Relaxed structures from a DFT study of these cases:
- (cyclopentadienyl)tris(dimethylamido)hafnium adsorbed on a full inhibitor layer of butyltrihydroxysilane (bound by Si(nBu)(OH)3 + H* → SiC4H11O2* + H2O; 2.8 per nm²) on amorphous SiO2 with 4.1 OH per nm²
- the reaction [C4H10O2Si]H* + HfCp(NMe2)3 → [C4H10O2Si]Hf(C5H5)(NMe2)2* + HNMe2 (HfCp(NMe2)3 = (cyclopentadienyl)tris(dimethylamido)hafnium) at a full inhibitor layer of butyltrihydroxysilane (bound by Si(nBu)(OH)3 + H* → SiC4H11O2* + H2O; 2.8 per nm²) on amorphous SiO2 with 4.1 OH per nm²
- the reaction O-H* + HfCp(NMe2)3 → O-Hf(C5H5)(NMe2)2* + HNMe2 (HfCp(NMe2)3 = (cyclopentadienyl)tris(dimethylamido)hafnium) at a full inhibitor layer of butyltrihydroxysilane (bound by Si(nBu)(OH)3 + H* → SiC4H11O2* + H2O; 2.8 per nm²) on amorphous SiO2 with 4.1 OH per nm²
- (cyclopentadienyl)tris(dimethylamido)hafnium adsorbed on a full inhibitor layer of butyltrihydroxysilane (bound by Si(nBu)(OH)3 + H* → SiC4H11O2* + H2O; 2.8 per nm²), less one molecule per cell, on amorphous SiO2 with 4.1 OH per nm²
- the reaction O-H* + HfCp(NMe2)3 → O-Hf(C5H5)(NMe2)2* + HNMe2 (HfCp(NMe2)3 = (cyclopentadienyl)tris(dimethylamido)hafnium) at a full inhibitor layer of butyltrihydroxysilane (bound by Si(nBu)(OH)3 + H* → SiC4H11O2* + H2O; 2.8 per nm²), less one molecule per cell, on amorphous SiO2 with 4.1 OH per nm²
- the reaction [C4H10O2Si]H* + HfCp(NMe2)3 → [C4H10O2Si]Hf(C5H5)(NMe2)2* + HNMe2 (HfCp(NMe2)3 = (cyclopentadienyl)tris(dimethylamido)hafnium) at a full inhibitor layer of butyltrihydroxysilane (bound by Si(nBu)(OH)3 + H* → SiC4H11O2* + H2O; 2.8 per nm²), less one molecule per cell, on amorphous SiO2 with 4.1 OH per nm²

They can include metastable forms and reference structures, such as a clean host or a free molecule. Learned potentials proposed many of the starting structures, and made any amorphous part.

A slab (C12H42O66Si32), relaxed in r2SCAN+rVV10 with the first 34 atoms held:
152
Lattice="12.0481 0 0 -0.1842 12.0409 0 0 0 30" pbc="T T F"
H 6.495 8.504 6
H 1.397 2.37 6.221
H 5.891 4.253 6.189
H 11.44 11.547 6.235
O 0.269 11.591 6.618
O 0.771 2.226 6.933
O 8.161 3.645 7.092
H 10.633 4.226 7.212
Si 6.606 3.958 7.436
Si 6.571 8.685 7.449
Si 0.771 0.764 7.654
O 7.192 10.182 7.744
H 2.94 4.14 7.884
Si 9.444 3.98 8.027
O 5.941 2.668 8.148
O 7.549 7.546 8.092
O 5.076 8.57 8.086
O 2.237 0.405 8.21
O 6.488 5.182 8.481
O 9.145 0.083 8.704
O 11.695 0.874 8.784
O 9.067 5.368 8.81
O 3.884 10.753 8.875
O 9.703 2.679 8.951
Si 7.654 6.183 8.968
Si 7.948 10.878 9.001
Si 3.326 0.06 9.346
Si 10.2 1.178 9.301
Si 4.285 9.267 9.312
O 8.806 9.659 9.647
O 2.968 8.441 9.835
O 6.863 11.426 10.101
O 5.329 9.28 10.562
O 2.308 11.819 10.685
Si 3.005 4.295 9.335
O 2.983 5.89 9.477
O 4.472 1.165 9.661
Si 5.363 2.518 9.67
O 4.382 3.751 9.985
O 1.8 3.591 10.162
O 7.316 6.465 10.514
Si 2.855 7.027 10.585
O 6.525 2.625 10.821
O 10.321 1.085 10.901
Si 9.217 9.487 11.209
O 1.419 6.821 11.322
O 10.697 10.031 11.482
O 11.728 3.255 11.552
O 4.154 7.025 11.567
Si 1.301 3.302 11.681
O 9.044 7.972 11.714
Si 7.098 11.47 11.707
Si 10.457 2.336 11.921
O 9.033 3.165 11.857
Si 7.689 7.106 11.94
Si 4.99 8.389 11.919
Si 7.578 2.415 12.039
Si 2.02 0.286 12.145
O 7.934 0.848 12.068
O 8.191 10.361 12.102
O 1.981 1.917 12.205
O 0.332 11.819 12.378
O 6.452 8.009 12.489
O 1.678 4.577 12.646
O 5.856 11.271 12.72
Si 1.158 6.116 12.763
Si 11.432 10.599 12.804
O 3.976 9.224 12.862
O 8.028 5.971 13.015
O 0.261 9.338 13.318
O 2.763 11.599 13.263
O 10.718 1.811 13.404
O 11.687 6.146 13.356
O 7.1 2.749 13.556
H 9.188 3.868 13.811
O 1.935 7.143 13.784
O 10.361 11.221 13.874
Si 3.374 10.257 13.955
O 4.919 6.347 14.405
H 3.97 6.508 14.363
Si 1.137 8.472 14.371
H 7.985 10.265 14.409
Si 5.961 11.243 14.375
Si 10.337 0.691 14.505
Si 8.474 5.809 14.558
O 9.153 4.323 14.662
O 6.224 0.709 14.915
O 8.789 1.009 14.866
Si 7.381 1.828 14.904
Si 11.269 6.515 14.907
O 2.283 9.48 14.885
O 7.15 10.281 14.888
O 4.569 10.668 14.943
O 9.685 6.827 14.969
O 1.072 2.723 15.289
H 0.683 3.608 15.304
O 0.053 7.84 15.402
O 7.244 6.026 15.545
O 11.292 0.836 15.769
O 11.744 5.23 15.784
Si 5.653 6.278 15.862
H 2.462 0.298 16.076
O 7.216 2.708 16.229
H 9.568 3.79 16.337
H 5.1 4.14 16.298
Si 0.496 1.703 16.431
H 5.889 8.619 16.375
O 5.117 4.994 16.742
H 11.73 5.245 16.746
H 0.551 10.703 16.808
C 1.821 0.524 16.936
C 5.426 7.776 16.9
H 4.354 8.008 16.949
O 9.496 3.511 17.266
H 7.842 11.935 17.311
H 2.981 10.23 17.367
H 9.646 0.531 17.505
H 8.554 9.556 17.596
H 10.223 10.126 17.642
C 1.112 11.269 17.562
H 2.465 1.047 17.653
O 11.973 2.493 17.729
H 11.052 2.817 17.682
Si 7.979 2.997 17.676
H 1.214 8.493 17.796
H 6.391 4.547 17.993
C 8.74 0.264 18.056
C 2.214 10.383 18.132
H 7.066 7.415 18.269
C 6 7.666 18.318
C 9.345 9.917 18.26
H 0.389 11.5 18.355
O 7.134 4.128 18.46
C 1.685 9.041 18.617
H 6.303 9.774 18.58
C 8.165 1.504 18.747
H 5.52 6.838 18.852
H 9.608 9.105 18.941
H 2.475 8.412 19.03
H 2.708 10.912 18.955
C 8.898 11.166 19.009
C 5.822 8.95 19.12
H 7.198 1.275 19.207
H 4.757 9.2 19.164
H 0.927 9.174 19.394
H 8.821 1.803 19.576
H 8.029 10.938 19.635
H 9.688 11.498 19.692
H 7.456 8.614 20.505
C 6.388 8.842 20.529
H 5.894 8.044 21.087
H 6.257 9.77 21.089
